Relaxed structures: LaNaOSe

In LaNaOSe, every Se atom was replaced by S or Te. Each began in the structure of LaNaOSe, and the atoms and the lattice relaxed within its symmetry.

LaNaOSe (P4/nmm), relaxed in BEEF-vdW (VASP):
{"group": "P4/nmm", "origin": 2, "cell": {"a": 4.223, "c": 9.819}, "sites": [["La", "2c", 0.25, 0.25, 0.6196], ["Na", "2a", 0.25, 0.75, 0], ["O", "2b", 0.25, 0.75, 0.5], ["Se", "2c", 0.25, 0.25, 0.1976]]}

LaNaOSe (P4/nmm), relaxed in r2SCAN+D3(BJ)-ATM (our DFT code):
{"group": "P4/nmm", "origin": 2, "cell": {"a": 4.169, "c": 9.659}, "sites": [["La", "2c", 0.25, 0.25, 0.6216], ["Na", "2a", 0.25, 0.75, 0], ["O", "2b", 0.25, 0.75, 0.5], ["Se", "2c", 0.25, 0.25, 0.1967]]}

LaNaOSe (P4/nmm), relaxed in HSE06 (VASP):
{"group": "P4/nmm", "origin": 2, "cell": {"a": 4.172, "c": 9.74}, "sites": [["La", "2c", 0.25, 0.25, 0.6196], ["Na", "2a", 0.25, 0.75, 0], ["O", "2b", 0.25, 0.75, 0.5], ["Se", "2c", 0.25, 0.25, 0.1974]]}

LaNaOSe (P4/nmm), relaxed in optB88-vdW (SIESTA):
{"group": "P4/nmm", "origin": 2, "cell": {"a": 4.194, "c": 9.73}, "sites": [["La", "2c", 0.25, 0.25, 0.6219], ["Na", "2a", 0.25, 0.75, 0], ["O", "2b", 0.25, 0.75, 0.5], ["Se", "2c", 0.25, 0.25, 0.1984]]}

LaNaOS (P4/nmm), relaxed in r2SCAN (our DFT code):
{"group": "P4/nmm", "origin": 2, "cell": {"a": 4.11, "c": 9.42}, "sites": [["La", "2c", 0.25, 0.25, 0.6279], ["Na", "2a", 0.25, 0.75, 0], ["O", "2b", 0.25, 0.75, 0.5], ["S", "2c", 0.25, 0.25, 0.1904]]}

LaNaOS (P4/nmm), relaxed in BEEF-vdW (VASP):
{"group": "P4/nmm", "origin": 2, "cell": {"a": 4.144, "c": 9.497}, "sites": [["La", "2c", 0.25, 0.25, 0.6273], ["Na", "2a", 0.25, 0.75, 0], ["O", "2b", 0.25, 0.75, 0.5], ["S", "2c", 0.25, 0.25, 0.1908]]}

LaNaOS (P4/nmm), relaxed in HSE06 (VASP):
{"group": "P4/nmm", "origin": 2, "cell": {"a": 4.098, "c": 9.439}, "sites": [["La", "2c", 0.25, 0.25, 0.6268], ["Na", "2a", 0.25, 0.75, 0], ["O", "2b", 0.25, 0.75, 0.5], ["S", "2c", 0.25, 0.25, 0.1911]]}

LaNaOS (P4/nmm), relaxed in optB88-vdW (SIESTA):
{"group": "P4/nmm", "origin": 2, "cell": {"a": 4.117, "c": 9.432}, "sites": [["La", "2c", 0.25, 0.25, 0.6295], ["Na", "2a", 0.25, 0.75, 0], ["O", "2b", 0.25, 0.75, 0.5], ["S", "2c", 0.25, 0.25, 0.1926]]}

LaNaOTe (P4/nmm), relaxed in PBEsol (our DFT code):
{"group": "P4/nmm", "origin": 2, "cell": {"a": 4.273, "c": 10.182}, "sites": [["La", "2c", 0.25, 0.25, 0.6083], ["Na", "2a", 0.25, 0.75, 0], ["O", "2b", 0.25, 0.75, 0.5], ["Te", "2c", 0.25, 0.25, 0.21]]}

LaNaOTe (P4/nmm), relaxed in BEEF-vdW (VASP):
{"group": "P4/nmm", "origin": 2, "cell": {"a": 4.35, "c": 10.411}, "sites": [["La", "2c", 0.25, 0.25, 0.6073], ["Na", "2a", 0.25, 0.75, 0], ["O", "2b", 0.25, 0.75, 0.5], ["Te", "2c", 0.25, 0.25, 0.207]]}

LaNaOTe (P4/nmm), relaxed in r2SCAN+D3(BJ)-ATM (our DFT code):
{"group": "P4/nmm", "origin": 2, "cell": {"a": 4.302, "c": 10.229}, "sites": [["La", "2c", 0.25, 0.25, 0.6087], ["Na", "2a", 0.25, 0.75, 0], ["O", "2b", 0.25, 0.75, 0.5], ["Te", "2c", 0.25, 0.25, 0.2062]]}

LaNaOTe (P4/nmm), relaxed in HSE06 (VASP):
{"group": "P4/nmm", "origin": 2, "cell": {"a": 4.3, "c": 10.314}, "sites": [["La", "2c", 0.25, 0.25, 0.6071], ["Na", "2a", 0.25, 0.75, 0], ["O", "2b", 0.25, 0.75, 0.5], ["Te", "2c", 0.25, 0.25, 0.2069]]}

LaNaOTe (P4/nmm), held on the lattice of LaNaOSe, relaxed in r2SCAN (our DFT code):
{"group": "P4/nmm", "origin": 2, "cell": {"a": 4.186, "c": 9.716}, "sites": [["La", "2c", 0.25, 0.25, 0.6158], ["Na", "2a", 0.25, 0.75, 0], ["O", "2b", 0.25, 0.75, 0.5], ["Te", "2c", 0.25, 0.25, 0.2062]]}

LaNaOTe (P4/nmm), held on the lattice of LaNaOSe, relaxed in PBEsol (our DFT code):
{"group": "P4/nmm", "origin": 2, "cell": {"a": 4.145, "c": 9.623}, "sites": [["La", "2c", 0.25, 0.25, 0.6164], ["Na", "2a", 0.25, 0.75, 0], ["O", "2b", 0.25, 0.75, 0.5], ["Te", "2c", 0.25, 0.25, 0.2099]]}

LaNaOTe (P4/nmm), held on the lattice of LaNaOSe, relaxed in BEEF-vdW (VASP):
{"group": "P4/nmm", "origin": 2, "cell": {"a": 4.223, "c": 9.82}, "sites": [["La", "2c", 0.25, 0.25, 0.6149], ["Na", "2a", 0.25, 0.75, 0], ["O", "2b", 0.25, 0.75, 0.5], ["Te", "2c", 0.25, 0.25, 0.2075]]}

LaNaOTe (P4/nmm), held on the lattice of LaNaOSe, relaxed in HSE06 (VASP):
{"group": "P4/nmm", "origin": 2, "cell": {"a": 4.172, "c": 9.743}, "sites": [["La", "2c", 0.25, 0.25, 0.6149], ["Na", "2a", 0.25, 0.75, 0], ["O", "2b", 0.25, 0.75, 0.5], ["Te", "2c", 0.25, 0.25, 0.2072]]}
